Relaxed crystal structures

CuAsSe2 (Cmc21), relaxed in r2SCAN+rVV10:
{"group": "Cmc2_1", "cell": {"a": 3.806, "b": 18.19, "c": 5.346}, "sites": [["Cu", "4a", 0, 0.3096, 0], ["As", "4a", 0, 0.9205, 0.4414], ["Se", "4a", 0, 0.8014, 0.2606], ["Se", "4a", 0, 0.4158, 0.7467]]}

CuAsSe2 (Pca21), relaxed in r2SCAN+rVV10:
{"group": "Pca2_1", "cell": {"a": 6.458, "b": 9.848, "c": 6.192}, "sites": [["Cu", "4a", 0.084, 0.1166, 0], ["As", "4a", 0.9466, 0.3151, 0.4613], ["Se", "4a", 0.0652, 0.0949, 0.3805], ["Se", "4a", 0.9252, 0.316, 0.868]]}

CuPSe2 (P21/c), relaxed in r2SCAN+rVV10:
{"group": "P2_1/c", "cell": {"a": 8.056, "b": 7.284, "c": 6.194, "beta": 106.75}, "sites": [["Cu", "4e", 0.1458, 0.8768, 0.2986], ["P", "4e", 0.1372, 0.1187, 0.8087], ["Se", "4e", 0.2819, 0.1356, 0.532], ["Se", "4e", 0.2879, 0.8857, 0.0056]]}

CuPSe2 (P21/c), relaxed in r2SCAN+rVV10:
{"group": "P2_1/c", "cell": {"a": 7.691, "b": 7.298, "c": 6.201, "beta": 89.94}, "sites": [["Cu", "4e", 0.1496, 0.8761, 0.2412], ["P", "4e", 0.1346, 0.1186, 0.7586], ["Se", "4e", 0.2793, 0.1358, 0.4282], ["Se", "4e", 0.2905, 0.8871, 0.8937]]}

CuPSe2 (C2/c), relaxed in r2SCAN+rVV10:
{"group": "C2/c", "cell": {"a": 15.699, "b": 7.3, "c": 6.191, "beta": 103.62}, "sites": [["Cu", "8f", 0.3252, 0.1258, 0.2873], ["P", "8f", 0.3179, 0.3691, 0.7997], ["Se", "8f", 0.3907, 0.386, 0.5122], ["Se", "8f", 0.3968, 0.1372, 0.9823]]}

CuPS2 (C2/c), relaxed in r2SCAN+rVV10:
{"group": "C2/c", "cell": {"a": 15.253, "b": 6.916, "c": 5.834, "beta": 103.65}, "sites": [["Cu", "8f", 0.3267, 0.1256, 0.2883], ["P", "8f", 0.3217, 0.3679, 0.8037], ["S", "8f", 0.3899, 0.3895, 0.5158], ["S", "8f", 0.3963, 0.141, 0.9796]]}

CuPTe2 (C2/c), relaxed in r2SCAN+rVV10:
{"group": "C2/c", "cell": {"a": 16.288, "b": 7.923, "c": 6.727, "beta": 103.6}, "sites": [["Cu", "8f", 0.3275, 0.1265, 0.289], ["P", "8f", 0.3111, 0.3735, 0.7922], ["Te", "8f", 0.3898, 0.382, 0.5063], ["Te", "8f", 0.396, 0.1349, 0.9823]]}

CuPSe2 (Pbcn), relaxed in r2SCAN+rVV10:
{"group": "Pbcn", "cell": {"a": 15.322, "b": 7.28, "c": 6.162}, "sites": [["Cu", "8d", 0.8243, 0.1259, 0.3948], ["P", "8d", 0.8179, 0.3691, 0.906], ["Se", "8d", 0.8914, 0.3868, 0.5764], ["Se", "8d", 0.8958, 0.1371, 0.0461]]}
